Relaxed structures: Pm-3m RuAl(100) on P4/mmm MnGa(001)

4 cells of RuAl(100) on 5 of MnGa(001), with [001] along [120]; the film is strained by +3.8% and +3.8% in the plane and −2.9% along its normal. The learned potential PET-MAD placed the film on the substrate, for up to three pairs of terminations. DFT then relaxed up to 6 Å on each side of the interface, with the rest of the substrate held and the rest of the film rigid, and the same atoms of each slab alone.

The interface (16 Al, 20 Ga, 20 Mn and 16 Ru atoms), relaxed in r2SCAN+rVV10:
72
Lattice="2.7659 5.5319 0 -5.5319 2.7659 0 0 0 38.4" pbc="T T F"
Ga -1.383 1.383 6.952
Ga -4.149 4.149 6.952
Ga -1.383 4.149 6.952
Ga 1.383 4.149 6.952
Ga -1.383 6.915 6.952
Mn 0 0 8.772
Mn -2.766 2.766 8.772
Mn 0 2.766 8.772
Mn -2.766 5.532 8.772
Mn 0 5.532 8.772
Ga -1.383 1.383 10.593
Ga -4.149 4.149 10.593
Ga -1.383 4.149 10.593
Ga 1.383 4.149 10.593
Ga -1.383 6.915 10.593
Mn 0 0 12.414
Mn -2.766 2.766 12.414
Mn 0 2.766 12.414
Mn -2.766 5.532 12.414
Mn 0 5.532 12.414
Ga -1.383 1.383 14.235
Ga -4.149 4.149 14.235
Ga -1.383 4.149 14.235
Ga 1.383 4.149 14.235
Ga -1.383 6.915 14.235
Mn 0 0 16.006
Mn -2.764 2.768 16.051
Mn -0.002 2.768 16.051
Mn -2.764 5.53 16.051
Mn -0.002 5.53 16.051
Ga -1.344 1.372 17.874
Ga -4.16 4.11 17.874
Ga -1.383 4.149 17.892
Ga 1.394 4.187 17.874
Ga -1.422 6.926 17.874
Mn -2.692 2.681 19.717
Mn 0.085 2.839 19.717
Mn -2.851 5.458 19.718
Mn -0.073 5.616 19.717
Mn -5.531 2.766 19.915
Ru -1.032 1.792 21.565
Ru -3.738 3.797 21.566
Ru 0.973 4.5 21.566
Ru -1.732 6.504 21.567
Al -1.381 4.148 22.889
Al -4.145 5.532 23.236
Al 0.002 6.912 23.237
Al -2.765 8.296 23.174
Ru -0.71 2.106 24.503
Ru -3.423 3.478 24.503
Ru 0.661 4.817 24.505
Ru -2.05 6.19 24.505
Al -2.763 1.382 25.995
Al -5.529 2.766 25.955
Al -1.381 4.147 25.982
Al -4.147 5.53 25.995
Ru -0.689 2.073 27.413
Ru -3.455 3.456 27.413
Ru 0.694 4.839 27.413
Ru -2.072 6.222 27.413
Al -2.762 1.382 28.803
Al -5.528 2.765 28.803
Al -1.379 4.148 28.803
Al -4.145 5.531 28.803
Ru -0.69 2.071 30.378
Ru -3.455 3.454 30.378
Ru 0.693 4.837 30.378
Ru -2.073 6.22 30.378
Al -2.764 1.383 31.544
Al -5.53 2.767 31.544
Al -1.381 4.149 31.544
Al -4.147 5.532 31.544

The slab of P4/mmm MnGa(001) alone (20 Ga and 20 Mn atoms), relaxed in r2SCAN+rVV10:
40
Lattice="2.7659 5.5319 0 -5.5319 2.7659 0 0 0 25.92" pbc="T T F"
Ga -1.383 1.383 6.587
Ga -4.149 4.149 6.587
Ga -1.383 4.149 6.587
Ga 1.383 4.149 6.587
Ga -1.383 6.915 6.587
Mn 0 0 8.408
Mn -2.766 2.766 8.408
Mn 0 2.766 8.408
Mn -2.766 5.532 8.408
Mn 0 5.532 8.408
Ga -1.383 1.383 10.229
Ga -4.149 4.149 10.229
Ga -1.383 4.149 10.229
Ga 1.383 4.149 10.229
Ga -1.383 6.915 10.229
Mn 0 0 12.05
Mn -2.766 2.766 12.05
Mn 0 2.766 12.05
Mn -2.766 5.532 12.05
Mn 0 5.532 12.05
Ga -1.383 1.383 13.87
Ga -4.149 4.149 13.87
Ga -1.383 4.149 13.87
Ga 1.383 4.149 13.87
Ga -1.383 6.915 13.87
Mn 0 0 15.684
Mn -2.766 2.766 15.684
Mn 0 2.766 15.684
Mn -2.766 5.532 15.684
Mn 0 5.532 15.684
Ga -1.383 1.383 17.487
Ga -4.149 4.149 17.487
Ga -1.383 4.149 17.487
Ga 1.383 4.149 17.487
Ga -1.383 6.915 17.487
Mn 0 0 19.276
Mn -2.766 2.766 19.276
Mn 0 2.766 19.276
Mn -2.766 5.532 19.276
Mn 0 5.532 19.276

The strained slab of Pm-3m RuAl(100) alone (16 Al and 16 Ru atoms), relaxed in r2SCAN+rVV10:
32
Lattice="2.7659 5.5319 0 -5.5319 2.7659 0 0 0 23.04" pbc="T T F"
Ru -0.228 2.223 6.612
Ru -3.908 3.302 6.612
Ru 0.241 4.683 6.612
Ru -1.614 6.37 6.612
Al -2.574 1.441 8.068
Al -1.566 4.083 8.068
Al 2.584 5.465 8.068
Al -3.954 5.591 8.068
Ru -0.618 2.094 9.411
Ru -3.52 3.431 9.413
Ru 0.629 4.814 9.412
Ru -2.001 6.242 9.414
Al -2.726 1.39 10.906
Al -1.411 4.133 10.906
Al -4.11 5.539 10.906
Al 2.737 5.517 10.906
Ru -0.686 2.07 12.318
Ru -3.452 3.453 12.318
Ru 0.697 4.836 12.318
Ru -2.069 6.219 12.318
Al -2.759 1.379 13.708
Al -5.525 2.762 13.708
Al -1.376 4.145 13.708
Al -4.142 5.528 13.708
Ru -0.686 2.068 15.282
Ru -3.452 3.451 15.282
Ru 0.697 4.834 15.282
Ru -2.069 6.217 15.282
Al -2.76 1.381 16.448
Al -5.526 2.764 16.448
Al -1.377 4.146 16.448
Al -4.144 5.529 16.448
